Relaxed structures from a DFT study of H2O adsorbed on Si-terminated tetragonal MoSi2(112) precovered with 14.5 O per nm²

They can include metastable forms and reference structures, such as a clean host or a free molecule. Learned potentials proposed many of the starting structures, and made any amorphous part.

A slab (H2Mo24O19Si60), relaxed in rev-vdW-DF2 with the first 48 atoms held:
105
Lattice="12.8556 0 0 -3.222 9.6417 0 0 0 25" pbc="T T F"
Si 3.178 3.18 6
Si 9.606 3.18 6
Si -0.039 6.394 6
Si 6.389 6.394 6
Si 3.172 9.608 6
Si 9.6 9.608 6
Si 5.609 2.397 6.673
Si 12.036 2.397 6.673
Si 2.392 5.611 6.673
Si 8.82 5.611 6.673
Si -0.825 8.825 6.673
Si 5.603 8.825 6.673
Mo 1.581 1.583 7.321
Mo 8.009 1.583 7.321
Mo 4.793 4.797 7.321
Mo 11.22 4.797 7.321
Mo 1.576 8.011 7.321
Mo 8.004 8.011 7.321
Si 3.982 0.769 7.968
Si 10.41 0.769 7.968
Si 0.765 3.983 7.968
Si 7.193 3.983 7.968
Si 3.977 7.197 7.968
Si 10.404 7.197 7.968
Si 3.196 3.199 8.641
Si 9.624 3.199 8.641
Si -0.02 6.413 8.641
Si 6.407 6.413 8.641
Si 3.191 9.627 8.641
Si 9.619 9.627 8.641
Mo 5.597 2.385 9.289
Mo 12.024 2.385 9.289
Mo 2.38 5.599 9.289
Mo 8.808 5.599 9.289
Mo -0.836 8.813 9.289
Mo 5.591 8.813 9.289
Si 1.57 1.571 9.937
Si 7.997 1.571 9.937
Si 4.781 4.785 9.937
Si 11.209 4.785 9.937
Si 1.564 7.999 9.937
Si 7.992 7.999 9.937
Si 4 0.787 10.609
Si 10.428 0.787 10.609
Si 0.784 4.001 10.609
Si 7.212 4.001 10.609
Si 3.995 7.215 10.609
Si 10.423 7.215 10.609
Mo 3.202 3.209 11.179
Mo -0.032 6.432 11.183
Mo 6.373 6.422 11.201
Mo 3.212 9.614 11.234
Mo 9.631 9.609 11.168
Mo 9.623 3.177 11.341
Si -0.746 2.33 11.924
Si 5.569 2.414 12.011
Si 2.384 5.581 11.954
Si 8.719 5.637 12.008
Si 5.634 8.735 12.106
Si -0.851 8.828 12.248
Si 8.165 1.414 12.481
Si 1.722 1.672 12.521
Si -1.563 4.9 12.513
Si 4.823 4.913 12.539
Si 8.101 8.05 12.471
Si 1.595 8.13 12.559
Mo 0.783 3.993 13.059
Mo 10.359 7.198 13.14
Mo 10.649 0.695 13.181
Mo 4.049 0.823 13.211
Mo 7.127 4.027 13.209
Mo 3.852 7.232 13.268
Si 9.58 3.029 13.898
O 8.046 2.141 14.047
O 12.504 0.743 14.47
O 0.413 5.487 14.606
Si 2.111 5.783 14.561
Si -0.242 2.426 14.689
O 8.874 4.271 14.746
Si 5.402 8.674 14.67
O 10.869 2.507 14.844
O 3.778 2.665 14.906
Si -2.744 8.975 14.935
Si 9.382 5.861 15.011
Si -0.959 6.463 14.975
O 5.459 7.041 15.033
Si 2.21 3.341 15.076
Si 5.429 3.262 15.104
Si 6.477 5.669 15.094
O 3.861 9.101 15.101
O 6.681 9.529 15.104
Si 5.693 0.478 15.197
Si 0.101 9.127 15.4
O 6.116 1.954 15.835
O 2.614 4.795 15.814
O 7.911 6.28 15.787
O 0 7.525 15.784
O -1.464 9.586 15.797
O 0.915 2.622 15.916
H 7.952 9.158 15.92
O 10.751 5.733 15.998
O 5.617 4.614 16.075
O 8.839 8.748 16.275
O 1.409 9.538 16.348
H 8.56 7.802 16.438

A slab (H2Mo24O19Si60), relaxed in rev-vdW-DF2 with the first 48 atoms held:
105
Lattice="12.8556 0 0 -3.222 9.6417 0 0 0 25" pbc="T T F"
Si 3.178 3.18 6
Si 9.606 3.18 6
Si -0.039 6.394 6
Si 6.389 6.394 6
Si 3.172 9.608 6
Si 9.6 9.608 6
Si 5.609 2.397 6.673
Si 12.036 2.397 6.673
Si 2.392 5.611 6.673
Si 8.82 5.611 6.673
Si -0.825 8.825 6.673
Si 5.603 8.825 6.673
Mo 1.581 1.583 7.321
Mo 8.009 1.583 7.321
Mo 4.793 4.797 7.321
Mo 11.22 4.797 7.321
Mo 1.576 8.011 7.321
Mo 8.004 8.011 7.321
Si 3.982 0.769 7.968
Si 10.41 0.769 7.968
Si 0.765 3.983 7.968
Si 7.193 3.983 7.968
Si 3.977 7.197 7.968
Si 10.404 7.197 7.968
Si 3.196 3.199 8.641
Si 9.624 3.199 8.641
Si -0.02 6.413 8.641
Si 6.407 6.413 8.641
Si 3.191 9.627 8.641
Si 9.619 9.627 8.641
Mo 5.597 2.385 9.289
Mo 12.024 2.385 9.289
Mo 2.38 5.599 9.289
Mo 8.808 5.599 9.289
Mo -0.836 8.813 9.289
Mo 5.591 8.813 9.289
Si 1.57 1.571 9.937
Si 7.997 1.571 9.937
Si 4.781 4.785 9.937
Si 11.209 4.785 9.937
Si 1.564 7.999 9.937
Si 7.992 7.999 9.937
Si 4 0.787 10.609
Si 10.428 0.787 10.609
Si 0.784 4.001 10.609
Si 7.212 4.001 10.609
Si 3.995 7.215 10.609
Si 10.423 7.215 10.609
Mo 3.217 3.196 11.186
Mo 9.619 3.198 11.188
Mo -0.019 6.427 11.193
Mo 6.382 6.423 11.213
Mo 3.208 9.607 11.219
Mo 9.611 9.628 11.217
Si 5.651 2.379 12.044
Si 11.99 2.374 12.046
Si 2.405 5.551 11.959
Si 8.793 5.627 11.996
Si 5.57 8.822 12.077
Si -0.825 8.828 12.205
Si 1.711 1.659 12.499
Si -1.537 4.88 12.495
Si 4.862 4.883 12.523
Si 1.619 8.108 12.545
Si 8.081 8.063 12.457
Si 8.145 1.671 12.566
Mo 0.835 3.951 13.088
Mo 7.216 4.039 13.123
Mo 10.421 7.178 13.123
Mo 4.088 0.802 13.176
Mo 3.885 7.217 13.224
Mo 10.447 0.762 13.265
Si 2.195 5.76 14.528
Si 5.51 8.574 14.584
O 12.505 0.78 14.667
O 9.142 4.143 14.659
O 0.51 5.406 14.669
Si -2.544 9.103 14.728
O 3.979 2.577 14.834
Si 9.995 2.726 14.873
Si 0.003 2.441 14.957
Si 5.621 3.159 14.964
Si 2.449 3.317 15.026
Si -0.851 6.405 14.966
O 5.564 6.951 14.967
O 3.906 8.939 14.95
Si 5.795 0.366 15.051
Si 6.543 5.547 15.081
Si 9.43 5.88 15.132
O 9.438 7.771 15.135
Si 0.223 9.084 15.349
O 6.606 9.527 15.25
O 6.409 1.827 15.652
O 11.439 2.933 15.67
O 2.842 4.79 15.719
O -1.337 9.57 15.735
O 0.111 7.494 15.752
O 7.933 5.99 15.857
O 1.324 2.549 15.991
O 5.692 4.446 16.021
O 10.859 5.731 15.998
H 9.317 0.993 16.066
H 8.046 2.048 16.107
O 9.049 2.007 16.224
O 1.542 9.526 16.272

A slab (H2Mo24O19Si60), relaxed in rev-vdW-DF2 with the first 48 atoms held:
105
Lattice="12.8556 0 0 -3.222 9.6417 0 0 0 25" pbc="T T F"
Si 3.178 3.18 6
Si 9.606 3.18 6
Si -0.039 6.394 6
Si 6.389 6.394 6
Si 3.172 9.608 6
Si 9.6 9.608 6
Si 5.609 2.397 6.673
Si 12.036 2.397 6.673
Si 2.392 5.611 6.673
Si 8.82 5.611 6.673
Si -0.825 8.825 6.673
Si 5.603 8.825 6.673
Mo 1.581 1.583 7.321
Mo 8.009 1.583 7.321
Mo 4.793 4.797 7.321
Mo 11.22 4.797 7.321
Mo 1.576 8.011 7.321
Mo 8.004 8.011 7.321
Si 3.982 0.769 7.968
Si 10.41 0.769 7.968
Si 0.765 3.983 7.968
Si 7.193 3.983 7.968
Si 3.977 7.197 7.968
Si 10.404 7.197 7.968
Si 3.196 3.199 8.641
Si 9.624 3.199 8.641
Si -0.02 6.413 8.641
Si 6.407 6.413 8.641
Si 3.191 9.627 8.641
Si 9.619 9.627 8.641
Mo 5.597 2.385 9.289
Mo 12.024 2.385 9.289
Mo 2.38 5.599 9.289
Mo 8.808 5.599 9.289
Mo -0.836 8.813 9.289
Mo 5.591 8.813 9.289
Si 1.57 1.571 9.937
Si 7.997 1.571 9.937
Si 4.781 4.785 9.937
Si 11.209 4.785 9.937
Si 1.564 7.999 9.937
Si 7.992 7.999 9.937
Si 4 0.787 10.609
Si 10.428 0.787 10.609
Si 0.784 4.001 10.609
Si 7.212 4.001 10.609
Si 3.995 7.215 10.609
Si 10.423 7.215 10.609
Mo 3.202 3.208 11.179
Mo -0.032 6.432 11.182
Mo 6.373 6.421 11.2
Mo 3.208 9.617 11.233
Mo 9.634 9.611 11.169
Mo 9.626 3.18 11.348
Si -0.751 2.317 11.946
Si 5.573 2.415 12.01
Si 2.378 5.577 11.954
Si 8.724 5.637 12.001
Si 5.623 8.73 12.09
Si -0.846 8.834 12.226
Si 8.173 1.416 12.487
Si 1.723 1.673 12.519
Si -1.56 4.899 12.512
Si 4.819 4.912 12.537
Si 8.102 8.049 12.462
Si 1.593 8.129 12.554
Mo 0.781 3.986 13.065
Mo 10.366 7.207 13.13
Mo 10.623 0.672 13.184
Mo 4.055 0.825 13.208
Mo 7.127 4.035 13.209
Mo 3.844 7.229 13.265
Si 9.589 3.049 13.919
O 8.058 2.155 14.053
O 12.47 0.723 14.539
O 0.404 5.484 14.618
Si 2.106 5.775 14.56
Si -0.261 2.412 14.711
Si 5.383 8.663 14.665
O 8.865 4.299 14.755
O 10.869 2.553 14.884
O 3.779 2.666 14.914
Si -2.679 9.001 14.885
Si 9.37 5.895 14.997
Si -0.962 6.471 14.97
O 5.421 7.03 15.033
O 6.666 9.519 15.026
Si 2.206 3.337 15.081
Si 5.431 3.267 15.103
Si 6.464 5.683 15.079
O 3.847 9.094 15.098
Si 5.702 0.487 15.194
Si 0.142 9.123 15.381
O 6.121 1.961 15.838
O 2.611 4.793 15.818
O 7.892 6.349 15.754
O -0.012 7.53 15.798
O -1.412 9.63 15.764
O 0.906 2.63 15.928
O 10.728 5.783 16.009
O 5.632 4.618 16.075
H 8.465 7.885 16.333
O 1.433 9.53 16.349
O 9.177 8.591 16.462
H 9.754 8.33 17.209
